Relaxed point defects in ZnIn2GeN4 (I-42m)

Each is one defect in a periodic cell, named by the atoms that it adds and removes. Nearby atoms may have rearranged, and its site needn't be the most stable one. Unless it was free, the lattice is the bulk crystal's, which may come from another functional.

In in place of one N atom (Ge8In17N31Zn8, charge +2), loosely relaxed in r2SCAN:
64
Lattice="-9.5482 0 0 0 -9.5482 0 -4.7741 -4.7741 9.3958" pbc="T T T"
Zn -4.792 -4.768 0.01
Ge -2.418 -2.372 0.036
Zn -4.779 -0.028 0.049
Ge -7.167 -2.357 0.063
N -8.215 -5.86 0.819
N -1.372 -8.327 0.965
N -6.047 -8.225 1.014
N -3.511 -6.046 1.01
N -6.042 -3.471 1.067
N -1.291 -3.486 1.061
N -3.506 -1.257 1.09
N -8.314 -1.235 1.094
In -9.624 -6.974 1.84
In -7.185 -9.453 2.289
In -4.736 -7.169 2.312
In -7.175 -4.766 2.32
In -2.405 -4.785 2.335
In -2.379 -9.549 2.402
In -9.565 -2.392 2.38
In -4.811 -2.337 2.378
N -10.623 -6.001 3.615
N -5.743 -5.748 3.568
N -3.618 -3.6 3.634
N -10.716 -10.735 3.716
N -5.992 -10.59 3.667
N -3.691 -8.44 3.672
N -8.441 -3.691 3.655
In -8.649 -7.682 4.126
Ge -4.787 -9.564 4.707
Zn -2.443 -7.186 4.723
Ge -9.58 -4.784 4.652
Ge -4.693 -4.669 4.698
Zn -7.187 -2.409 4.72
Zn -2.418 -2.411 4.738
Ge -9.672 -9.771 4.932
Zn -6.442 -6.847 4.945
N -8.447 -6.022 5.658
N -3.672 -5.873 5.729
N -10.684 -3.742 5.732
N -5.906 -3.671 5.734
N -3.713 -10.685 5.76
N -5.856 -8.45 5.818
N -8.439 -10.823 5.865
N -10.788 -8.459 5.859
In -7.164 -4.799 7.045
In -9.608 -12.054 7.101
In -4.821 -11.944 7.076
In -12.038 -9.574 7.127
In -7.219 -9.553 7.072
In -4.72 -7.115 7.137
In -11.959 -4.793 7.077
In -9.626 -7.203 7.153
N -10.797 -10.816 8.327
N -8.314 -13.147 8.353
N -13.065 -13.047 8.367
N -6.086 -10.825 8.363
N -8.284 -8.268 8.388
N -13.048 -8.214 8.411
N -6.079 -6.054 8.367
N -10.843 -6.016 8.412
Ge -7.241 -11.957 9.334
Ge -11.919 -11.902 9.337
Zn -4.84 -9.435 9.329
Zn -4.797 -4.787 9.388

In in place of one N atom (Ge8In17N31Zn8, charge +4), relaxed in r2SCAN:
64
Lattice="-9.5482 0 0 0 -9.5482 0 -4.7741 -4.7741 9.3958" pbc="T T T"
Zn -4.787 -4.764 0.029
Ge -2.391 -2.383 0.032
Zn -4.797 -9.571 0.07
Ge -7.154 -2.344 0.067
N -8.172 -5.901 0.906
N -1.368 -8.339 0.952
N -3.515 -6.067 1.026
N -1.273 -3.522 1.046
N -6.073 -8.253 1.07
N -6.033 -3.467 1.059
N -3.501 -1.274 1.062
N -8.298 -1.228 1.094
In -9.761 -6.849 1.711
In -4.759 -7.172 2.336
In -2.446 -4.757 2.323
In -9.537 -2.427 2.326
In -7.19 -9.491 2.374
In -2.414 -9.541 2.357
In -7.131 -4.739 2.351
In -4.795 -2.341 2.369
N -10.746 -10.774 3.628
N -10.564 -5.981 3.619
N -5.798 -5.808 3.615
N -3.648 -3.636 3.644
N -5.938 -10.614 3.691
N -3.674 -8.444 3.672
N -8.416 -3.655 3.663
In -9.028 -7.573 4.232
Ge -4.767 -9.556 4.721
Zn -2.506 -7.154 4.676
Ge -9.554 -4.704 4.679
Ge -4.727 -4.713 4.709
Zn -7.125 -2.421 4.698
Zn -2.473 -2.443 4.731
Ge -9.8 -9.982 4.93
Zn -6.616 -6.937 4.916
N -10.58 -8.443 5.707
N -8.475 -5.978 5.694
N -3.653 -5.874 5.735
N -10.69 -3.683 5.726
N -8.414 -10.76 5.792
N -3.649 -10.653 5.766
N -5.85 -8.457 5.818
N -5.886 -3.669 5.752
In -9.583 -12.042 7.106
In -4.785 -11.933 7.069
In -11.979 -9.552 7.125
In -7.178 -9.549 7.091
In -4.723 -7.12 7.109
In -11.959 -4.77 7.073
In -7.135 -4.796 7.063
In -9.569 -7.148 7.241
N -8.326 -13.148 8.343
N -10.777 -10.814 8.336
N -13.054 -13.034 8.379
N -6.066 -10.842 8.385
N -8.266 -8.294 8.402
N -13.005 -8.208 8.373
N -6.052 -6.064 8.371
N -10.853 -6 8.408
Ge -7.266 -11.967 9.325
Zn -4.786 -9.42 9.305
Ge -11.897 -11.926 9.36
Zn -4.774 -4.796 9.382

In in place of one N atom (Ge8In17N31Zn8, charge -2), loosely relaxed in r2SCAN:
64
Lattice="-9.5482 0 0 0 -9.5482 0 -4.7741 -4.7741 9.3958" pbc="T T T"
Zn -9.549 -0.017 0.014
Ge -2.388 -7.173 0.1
N -5.982 -8.3 0.891
N -8.299 -6.044 0.95
N -6.041 -3.49 0.918
N -8.281 -1.345 0.942
N -1.276 -3.524 1.028
N -3.474 -1.301 1.007
N -1.232 -8.284 1.102
N -3.539 -6.067 1.088
In -7.123 -9.619 2.169
In -7.22 -4.694 2.164
In -2.392 -9.558 2.349
In -2.365 -4.82 2.34
In -4.74 -2.465 2.268
In -9.561 -2.362 2.32
In -9.415 -7.199 2.408
In -4.883 -7.197 2.374
N -5.752 -5.57 3.476
N -5.864 -10.81 3.586
N -3.721 -8.486 3.64
N -8.477 -3.694 3.626
N -3.552 -3.606 3.617
N -10.709 -10.714 3.655
N -10.672 -5.923 3.685
In -7.628 -8.26 4.313
Ge -4.76 -9.705 4.649
Zn -2.404 -11.911 4.689
Zn -2.424 -7.221 4.681
Zn -7.25 -5.932 4.666
Ge -9.709 -4.662 4.711
Ge -4.662 -4.659 4.662
Zn -7.191 -2.421 4.679
Ge -9.619 -9.665 4.797
N -3.652 -10.745 5.736
N -3.704 -5.915 5.687
N -5.874 -3.666 5.728
N -8.503 -10.869 5.838
N -5.878 -8.713 5.761
N -10.782 -8.486 5.786
N -10.822 -3.607 5.755
N -8.622 -5.481 5.989
In -9.508 -7.191 6.935
In -4.87 -7.231 6.929
In -11.994 -4.833 7.04
In -9.601 -12.083 7.145
In -4.792 -11.931 7.073
In -7.233 -9.691 7.098
In -12.005 -9.597 7.071
In -7.083 -4.666 7.206
N -13.074 -13.082 8.344
N -10.84 -10.835 8.347
N -13.12 -8.28 8.293
N -8.286 -8.297 8.328
N -10.813 -6.091 8.277
N -6.025 -6.096 8.34
N -6.063 -10.868 8.415
N -8.258 -13.058 8.478
Ge -11.951 -7.191 9.276
Ge -11.943 -11.962 9.36
Zn -9.545 -9.59 9.366
Zn -4.81 -9.544 9.358
Ge -7.157 -7.201 9.367
Zn -9.53 -4.858 9.353

In in place of one N atom (Ge8In17N31Zn8, charge +3, atomic moments summing to 0.7 μB), relaxed in r2SCAN:
64
Lattice="-9.5482 0 0 0 -9.5482 0 -4.7741 -4.7741 9.3958" pbc="T T T"
Zn -4.792 -4.764 0.024
Ge -2.403 -2.382 0.032
Zn -4.794 -9.571 0.066
Ge -7.159 -2.35 0.063
N -8.19 -5.875 0.858
N -1.367 -8.331 0.961
N -3.518 -6.06 1.023
N -1.283 -3.515 1.045
N -6.076 -8.243 1.06
N -6.039 -3.468 1.064
N -3.503 -1.27 1.072
N -8.306 -1.235 1.095
In -9.7 -6.896 1.765
In -4.753 -7.175 2.33
In -7.149 -4.754 2.34
In -2.438 -4.765 2.331
In -9.556 -2.421 2.342
In -2.396 -9.551 2.377
In -7.197 -9.484 2.36
In -4.802 -2.341 2.374
N -10.605 -5.974 3.623
N -5.779 -5.788 3.6
N -3.643 -3.621 3.645
N -10.74 -10.775 3.667
N -5.956 -10.612 3.69
N -3.68 -8.445 3.673
N -8.429 -3.671 3.659
In -8.897 -7.588 4.185
Ge -4.776 -9.558 4.718
Zn -2.47 -7.168 4.691
Ge -9.572 -4.729 4.671
Ge -4.715 -4.7 4.707
Zn -7.149 -2.427 4.713
Zn -2.457 -2.426 4.739
Ge -9.68 -9.89 4.867
Zn -6.561 -6.897 4.934
N -10.633 -8.444 5.741
N -8.47 -5.985 5.69
N -3.66 -5.879 5.733
N -10.695 -3.702 5.731
N -8.418 -10.806 5.836
N -3.672 -10.659 5.768
N -5.858 -8.454 5.817
N -5.89 -3.674 5.752
In -9.596 -12.045 7.101
In -4.796 -11.933 7.073
In -11.972 -9.55 7.1
In -7.197 -9.557 7.084
In -4.722 -7.122 7.118
In -11.962 -4.78 7.075
In -7.15 -4.792 7.065
In -9.594 -7.169 7.205
N -10.783 -10.813 8.331
N -8.327 -13.144 8.355
N -13.059 -13.039 8.375
N -6.074 -10.836 8.38
N -8.276 -8.285 8.396
N -13.01 -8.211 8.373
N -6.062 -6.063 8.37
N -10.849 -6.006 8.41
Ge -7.258 -11.962 9.335
Ge -11.906 -11.915 9.35
Zn -4.803 -9.427 9.305
Zn -4.783 -4.793 9.386

In in place of one N atom (Ge8In17N31Zn8, charge +1, atomic moments summing to 0.7 μB), loosely relaxed in r2SCAN:
64
Lattice="-9.5482 0 0 0 -9.5482 0 -4.7741 -4.7741 9.3958" pbc="T T T"
Zn -0.041 -9.528 0.025
Ge -2.441 -2.358 0.007
Ge -7.169 -2.353 0.101
N -8.302 -5.967 0.927
N -3.493 -6.03 0.929
N -6.05 -8.264 0.951
N -1.346 -8.285 0.994
N -1.306 -3.456 1.036
N -6.066 -3.491 1.093
N -3.531 -1.251 1.063
N -8.294 -1.207 1.126
In -9.66 -7.051 2.133
In -4.708 -7.189 2.17
In -7.13 -9.44 2.347
In -7.208 -4.806 2.348
In -2.47 -4.73 2.28
In -2.392 -9.546 2.368
In -9.576 -2.369 2.378
In -4.815 -2.349 2.362
N -5.625 -5.703 3.473
N -10.785 -5.895 3.611
N -3.588 -3.535 3.643
N -10.687 -10.654 3.696
N -5.958 -10.654 3.696
N -3.74 -8.447 3.653
N -8.494 -3.703 3.658
In -8.229 -7.663 4.318
Zn -11.902 -11.925 4.729
Ge -4.725 -9.666 4.722
Zn -2.46 -7.17 4.709
Zn -5.842 -7.107 4.708
Ge -9.678 -4.769 4.661
Ge -4.682 -4.608 4.674
Zn -7.25 -2.4 4.722
Ge -9.687 -9.598 4.886
N -8.627 -5.959 5.696
N -3.746 -5.879 5.734
N -5.937 -3.67 5.7
N -8.509 -10.761 5.834
N -3.652 -10.757 5.772
N -10.727 -3.695 5.761
N -5.678 -8.553 5.93
N -10.884 -8.459 5.862
In -7.22 -4.861 6.936
In -7.236 -9.546 7.05
In -9.613 -12.012 7.109
In -4.844 -11.971 7.053
In -9.692 -7.204 7.121
In -11.984 -4.788 7.076
In -12.075 -9.584 7.162
In -4.709 -7.104 7.251
N -8.28 -13.137 8.304
N -6.077 -10.813 8.327
N -13.105 -13.062 8.36
N -10.853 -10.83 8.361
N -8.317 -8.255 8.36
N -10.881 -6.029 8.408
N -6.114 -6.013 8.361
N -13.054 -8.241 8.49
Ge -7.195 -11.963 9.3
Ge -11.985 -11.928 9.367
Zn -9.609 -9.534 9.377
Zn -4.852 -9.51 9.383
Zn -9.542 -4.798 9.372

In in place of one N atom (Ge8In17N31Zn8, charge -1, atomic moments summing to 0.7 μB), relaxed in r2SCAN:
64
Lattice="-9.5482 0 0 0 -9.5482 0 -4.7741 -4.7741 9.3958" pbc="T T T"
Zn -9.547 -0.017 0.018
Ge -2.369 -7.165 0.099
N -5.981 -8.305 0.888
N -8.291 -6.032 0.933
N -6.04 -3.489 0.915
N -8.287 -1.353 0.947
N -1.272 -3.519 1.033
N -3.465 -1.298 1.012
N -1.214 -8.269 1.12
N -3.526 -6.06 1.081
In -7.11 -9.638 2.157
In -7.208 -4.699 2.158
In -4.861 -7.203 2.348
In -2.371 -4.806 2.341
In -4.737 -2.464 2.265
In -9.555 -2.369 2.333
In -2.381 -9.558 2.353
In -9.416 -7.137 2.4
N -5.756 -5.613 3.486
N -5.863 -10.816 3.584
N -3.717 -8.485 3.634
N -8.471 -3.711 3.632
N -3.562 -3.605 3.626
N -10.695 -10.707 3.669
N -10.69 -5.913 3.693
In -7.673 -8.262 4.277
Ge -4.778 -9.689 4.634
Zn -7.264 -5.911 4.648
Zn -2.417 -11.903 4.707
Zn -2.425 -7.225 4.686
Ge -9.715 -4.667 4.717
Ge -4.663 -4.675 4.663
Zn -7.184 -2.431 4.679
Ge -9.616 -9.687 4.84
N -3.684 -10.722 5.743
N -5.932 -8.657 5.697
N -3.699 -5.919 5.69
N -5.879 -3.687 5.726
N -10.78 -8.495 5.794
N -10.81 -3.602 5.768
N -8.487 -10.885 5.852
N -8.617 -5.521 5.978
In -4.877 -7.224 6.921
In -9.525 -7.2 6.956
In -11.992 -4.833 7.042
In -4.795 -11.948 7.067
In -7.225 -9.681 7.089
In -12.01 -9.603 7.077
In -9.592 -12.083 7.165
In -7.093 -4.676 7.206
N -13.075 -13.086 8.343
N -10.838 -10.835 8.348
N -13.129 -8.277 8.281
N -8.274 -8.294 8.327
N -10.817 -6.09 8.285
N -6.021 -6.093 8.34
N -6.053 -10.862 8.402
N -8.242 -13.06 8.49
Ge -11.961 -7.194 9.274
Ge -11.943 -11.964 9.356
Zn -9.538 -9.587 9.361
Zn -4.81 -9.536 9.356
Ge -7.15 -7.197 9.37
Zn -9.526 -4.861 9.356

In in place of one Zn atom (Ge8In17N32Zn7, charge +1), loosely relaxed in r2SCAN:
64
Lattice="-9.5482 0 0 0 -9.5482 0 -4.7741 -4.7741 9.3958" pbc="T T T"
In -9.548 -9.548 0.003
Zn -4.773 -9.547 0.002
Ge -7.139 -7.137 0.002
Zn -9.548 -4.773 0.002
Zn -4.774 -4.773 0.001
Ge -2.41 -2.408 0.002
N -6.051 -8.275 1.037
N -8.275 -6.051 1.036
N -3.51 -6.038 1.039
N -6.037 -3.51 1.04
N -1.272 -3.496 1.037
N -3.496 -1.272 1.037
N -1.313 -8.236 1.09
N -8.234 -1.314 1.091
In -4.775 -7.154 2.35
In -7.152 -4.777 2.35
In -2.394 -4.772 2.349
In -4.77 -2.395 2.349
In -2.419 -9.559 2.386
In -7.127 -9.538 2.385
In -9.537 -7.129 2.385
In -9.558 -2.421 2.386
N -10.658 -10.661 3.655
N -5.874 -10.675 3.664
N -8.435 -8.438 3.654
N -3.671 -8.425 3.664
N -10.671 -5.877 3.663
N -5.887 -5.891 3.663
N -8.421 -3.674 3.664
N -3.658 -3.661 3.662
Zn -11.935 -11.935 4.7
Ge -9.549 -9.547 4.698
Ge -4.775 -9.548 4.696
Zn -7.161 -7.161 4.701
Zn -2.387 -7.16 4.698
Ge -9.549 -4.773 4.696
Ge -4.775 -4.773 4.695
Zn -7.161 -2.387 4.698
N -8.434 -10.662 5.733
N -3.651 -10.649 5.731
N -10.662 -8.433 5.731
N -5.898 -8.447 5.729
N -8.447 -5.897 5.73
N -3.664 -5.885 5.741
N -5.886 -3.663 5.74
N -10.649 -3.649 5.73
In -9.546 -11.927 7.044
In -4.784 -11.904 7.009
In -11.926 -9.547 7.043
In -7.168 -9.55 7.044
In -9.548 -7.169 7.044
In -4.764 -7.194 7.009
In -11.903 -4.785 7.009
In -7.193 -4.764 7.009
N -13.011 -13.013 8.305
N -6.082 -6.084 8.305
N -8.27 -13.051 8.357
N -10.811 -10.813 8.355
N -6.045 -10.825 8.356
N -13.047 -8.272 8.356
N -8.282 -8.285 8.355
N -10.823 -6.047 8.356
Ge -7.184 -11.911 9.389
Ge -11.911 -7.184 9.39

In in place of one Ge atom (Ge7In17N32Zn8, charge -1), relaxed in r2SCAN:
64
Lattice="-9.5482 0 0 0 -9.5482 0 -4.7741 -4.7741 9.3958" pbc="T T T"
Zn -9.552 -9.547 0.019
Zn -4.778 -9.546 0.002
Ge -2.386 -7.165 0.007
Zn -0.004 -4.773 0.001
Ge -7.173 -2.379 0.008
N -6.027 -8.258 1.008
N -8.265 -6.023 1.007
N -3.506 -6.045 1.033
N -6.051 -3.5 1.034
N -1.292 -3.524 1.007
N -3.527 -1.286 1.007
N -1.279 -8.273 1.054
N -8.279 -1.272 1.056
In -2.417 -9.562 2.326
In -7.137 -9.529 2.326
In -4.784 -7.156 2.341
In -9.537 -7.134 2.325
In -7.16 -4.78 2.34
In -2.394 -4.768 2.34
In -9.569 -2.414 2.325
In -4.771 -2.39 2.341
N -10.811 -10.808 3.552
N -5.879 -10.665 3.645
N -3.675 -8.43 3.646
N -8.292 -8.288 3.551
N -10.668 -5.877 3.645
N -5.875 -5.871 3.649
N -8.434 -3.672 3.644
N -3.679 -3.677 3.648
In -9.553 -9.547 4.699
Ge -4.78 -9.545 4.696
Zn -7.139 -7.123 4.693
Zn -2.424 -7.125 4.705
Ge -9.554 -4.771 4.695
Ge -4.779 -4.772 4.696
Zn -7.135 -2.42 4.705
Zn -2.427 -2.416 4.691
N -3.679 -10.662 5.749
N -5.882 -8.427 5.746
N -8.437 -5.872 5.75
N -3.682 -5.868 5.746
N -10.67 -3.67 5.747
N -5.876 -3.674 5.744
N -8.292 -10.807 5.845
N -10.813 -8.285 5.842
In -9.538 -11.962 7.069
In -4.785 -11.938 7.053
In -7.137 -9.562 7.068
In -11.966 -9.53 7.068
In -4.772 -7.155 7.052
In -9.569 -7.132 7.069
In -11.943 -4.779 7.053
In -7.16 -4.766 7.053
N -10.825 -10.82 8.34
N -8.278 -8.274 8.339
N -13.054 -13.051 8.36
N -8.264 -13.073 8.386
N -6.026 -10.834 8.386
N -13.076 -8.26 8.387
N -10.839 -6.023 8.388
N -6.048 -6.045 8.36
Ge -11.934 -11.928 9.385
Zn -9.552 -9.546 9.379
Ge -7.17 -7.165 9.385
